Relaxed surfaces of ZrMn2Fe4Sn6 (Cmmm)

Miller indices refer to the conventional cell with roughly a = 5.4 Å, b = 9.4 Å, c = 9.0 Å. A slab's termination, or an adsorbate's site, needn't be the most stable one. Unless it was free, the lattice is the bulk crystal's, which may come from another functional.

A (001) slab (8 Fe, 4 Mn, 12 Sn and 2 Zr atoms, net moment 1.3 μB), relaxed in r2SCAN with the first 13 atoms held:
26
Lattice="5.3812 0 0 2.6906 4.7209 0 0 0 31.4079" pbc="T T F"
Sn 2.691 1.596 6.115
Sn 5.381 3.125 6.115
Sn 0 0 7.754
Mn 2.691 0 8.511
Fe 1.345 2.36 8.501
Fe 4.036 2.36 8.501
Zr 0 0 10.733
Sn 2.691 1.591 10.733
Sn 5.381 3.13 10.733
Mn 2.691 0 12.942
Fe 1.345 2.36 12.948
Fe 4.036 2.36 12.948
Sn 0 0 13.691
Sn 2.691 1.578 15.22
Sn 5.381 3.143 15.22
Sn 0 0 16.762
Mn 2.691 0 17.487
Fe 1.345 2.36 17.484
Fe 4.036 2.36 17.484
Zr 0 0 19.74
Sn 2.691 1.571 19.692
Sn 5.381 3.15 19.692
Fe 1.345 2.36 21.888
Fe 4.036 2.36 21.888
Mn 2.691 0 22.026
Sn 0 0 22.75

A (001) slab (8 Fe, 4 Mn, 12 Sn and 2 Zr atoms, net moment 1.2 μB), relaxed in r2SCAN with the first 13 atoms held:
26
Lattice="5.3812 0 0 2.6906 4.7209 0 0 0 31.4079" pbc="T T F"
Sn 0 0 6.165
Mn 2.691 0 6.888
Fe 1.345 2.36 7.021
Fe 4.036 2.36 7.021
Zr 0 0 9.184
Sn 2.691 1.571 9.216
Sn 5.381 3.15 9.216
Mn 2.691 0 11.417
Fe 1.345 2.36 11.423
Fe 4.036 2.36 11.423
Sn 0 0 12.166
Sn 2.691 1.576 13.691
Sn 5.381 3.145 13.691
Sn 0 0 15.199
Mn 2.691 0 15.978
Fe 1.345 2.36 15.967
Fe 4.036 2.36 15.967
Zr 0 0 18.118
Sn 2.691 1.594 18.19
Sn 5.381 3.127 18.19
Mn 2.691 0 20.41
Fe 1.345 2.36 20.417
Fe 4.036 2.36 20.417
Sn 0 0 21.119
Sn 2.691 1.596 22.804
Sn 5.381 3.125 22.804

A (001) slab with F added as an adsorbate (1 F, 24 Fe, 12 Mn, 36 Sn and 6 Zr atoms, net moment 4.8 μB), relaxed in r2SCAN with the first 39 atoms held:
79
Lattice="8.0718 4.7209 0 -8.0718 4.7209 0 0 0 31.4079" pbc="T T F"
Sn -2.691 1.596 6.115
Sn 2.691 1.596 6.115
Sn 0 3.125 6.115
Sn 0 6.317 6.115
Sn -2.691 7.846 6.115
Sn 2.691 7.846 6.115
Sn 0 0 7.754
Sn -2.691 4.721 7.754
Sn 2.691 4.721 7.754
Fe -4.036 2.36 8.501
Fe -1.345 2.36 8.501
Fe 1.345 2.36 8.501
Fe 4.036 2.36 8.501
Mn -5.381 4.721 8.511
Mn 0 4.721 8.511
Mn 5.381 4.721 8.511
Fe -1.345 7.081 8.501
Fe 1.345 7.081 8.501
Zr 0 0 10.733
Sn -2.691 1.591 10.733
Sn 2.691 1.591 10.733
Sn 0 3.13 10.733
Zr -2.691 4.721 10.733
Zr 2.691 4.721 10.733
Sn 0 6.312 10.733
Sn -2.691 7.85 10.733
Sn 2.691 7.85 10.733
Fe -4.036 2.36 12.948
Fe -1.345 2.36 12.948
Fe 1.345 2.36 12.948
Fe 4.036 2.36 12.948
Mn -5.381 4.721 12.942
Mn 0 4.721 12.942
Mn 5.381 4.721 12.942
Fe -1.345 7.081 12.948
Fe 1.345 7.081 12.948
Sn 0 0 13.691
Sn -2.691 4.721 13.691
Sn 2.691 4.721 13.691
Sn -2.691 1.573 15.221
Sn 2.691 1.575 15.218
Sn -0.001 3.138 15.219
Sn 0 6.296 15.218
Sn -2.691 7.861 15.22
Sn 2.692 7.859 15.219
Sn -2.691 4.71 16.769
Sn 2.692 4.713 16.774
Sn -0.001 9.434 16.774
Fe -1.349 2.35 17.483
Fe 1.343 2.355 17.477
Mn -5.38 4.711 17.479
Mn -0.001 4.711 17.479
Mn 5.381 4.719 17.489
Fe -4.032 7.07 17.478
Fe -1.349 7.07 17.478
Fe 1.347 7.076 17.477
Fe 4.04 7.071 17.483
Sn -2.691 1.574 19.72
Sn -5.369 3.14 19.682
Sn -0.012 3.14 19.682
Sn 5.381 3.16 19.682
Sn -5.391 6.283 19.679
Sn 0.01 6.283 19.679
Zr -2.691 4.718 19.753
Zr 2.691 4.714 19.76
Zr 0 9.435 19.76
Fe 4 2.402 21.831
Fe -1.309 7.123 21.831
Fe 1.309 2.304 21.863
Fe 1.381 7.025 21.863
Fe -1.26 2.377 21.96
Mn -5.332 4.703 21.984
Mn -0.049 4.703 21.984
Fe 3.95 7.098 21.96
Mn 5.381 4.686 22.086
Sn -2.691 4.959 22.749
Sn 2.575 4.6 22.758
Sn 0.116 9.321 22.758
F -2.69 1.692 23.307

A (001) slab (24 Fe, 12 Mn, 36 Sn and 6 Zr atoms, net moment 4.2 μB), relaxed in r2SCAN with the first 39 atoms held:
78
Lattice="8.0718 4.7209 0 -8.0718 4.7209 0 0 0 31.4079" pbc="T T F"
Sn -2.691 1.596 6.115
Sn 2.691 1.596 6.115
Sn 0 3.125 6.115
Sn 0 6.317 6.115
Sn -2.691 7.846 6.115
Sn 2.691 7.846 6.115
Sn 0 0 7.754
Sn -2.691 4.721 7.754
Sn 2.691 4.721 7.754
Fe -4.036 2.36 8.501
Fe -1.345 2.36 8.501
Fe 1.345 2.36 8.501
Fe 4.036 2.36 8.501
Mn -5.381 4.721 8.511
Mn 0 4.721 8.511
Mn 5.381 4.721 8.511
Fe -1.345 7.081 8.501
Fe 1.345 7.081 8.501
Zr 0 0 10.733
Sn -2.691 1.591 10.733
Sn 2.691 1.591 10.733
Sn 0 3.13 10.733
Zr -2.691 4.721 10.733
Zr 2.691 4.721 10.733
Sn 0 6.312 10.733
Sn -2.691 7.85 10.733
Sn 2.691 7.85 10.733
Fe -4.036 2.36 12.948
Fe -1.345 2.36 12.948
Fe 1.345 2.36 12.948
Fe 4.036 2.36 12.948
Mn -5.381 4.721 12.942
Mn 0 4.721 12.942
Mn 5.381 4.721 12.942
Fe -1.345 7.081 12.948
Fe 1.345 7.081 12.948
Sn 0 0 13.691
Sn -2.691 4.721 13.691
Sn 2.691 4.721 13.691
Sn -2.691 1.578 15.22
Sn 2.691 1.578 15.219
Sn 0 3.142 15.219
Sn 0 6.299 15.219
Sn -2.691 7.864 15.219
Sn 2.69 7.863 15.219
Sn 0 0 16.771
Sn -2.691 4.721 16.768
Sn 2.691 4.721 16.771
Fe -4.035 2.359 17.482
Fe -1.346 2.359 17.482
Fe 1.345 2.36 17.481
Fe 4.036 2.36 17.482
Mn -5.381 4.72 17.484
Mn 0 4.72 17.484
Mn 5.381 4.721 17.487
Fe -1.345 7.081 17.482
Fe 1.345 7.081 17.481
Sn -5.38 3.149 19.69
Sn -0.001 3.149 19.69
Sn 5.381 3.149 19.692
Zr -2.691 4.722 19.744
Zr 2.69 4.717 19.75
Sn -5.383 6.288 19.69
Sn 0.001 6.288 19.69
Sn 5.381 6.293 19.694
Zr 0 9.438 19.75
Fe -1.339 2.351 21.895
Fe 1.346 2.355 21.888
Fe 4.036 2.36 21.888
Fe -1.345 7.081 21.888
Fe 1.344 7.076 21.888
Fe 4.03 7.072 21.895
Mn -5.38 4.712 22.02
Mn -0.002 4.712 22.02
Mn 5.381 4.727 22.019
Sn -2.691 4.719 22.749
Sn 2.69 4.713 22.75
Sn 0 9.434 22.75
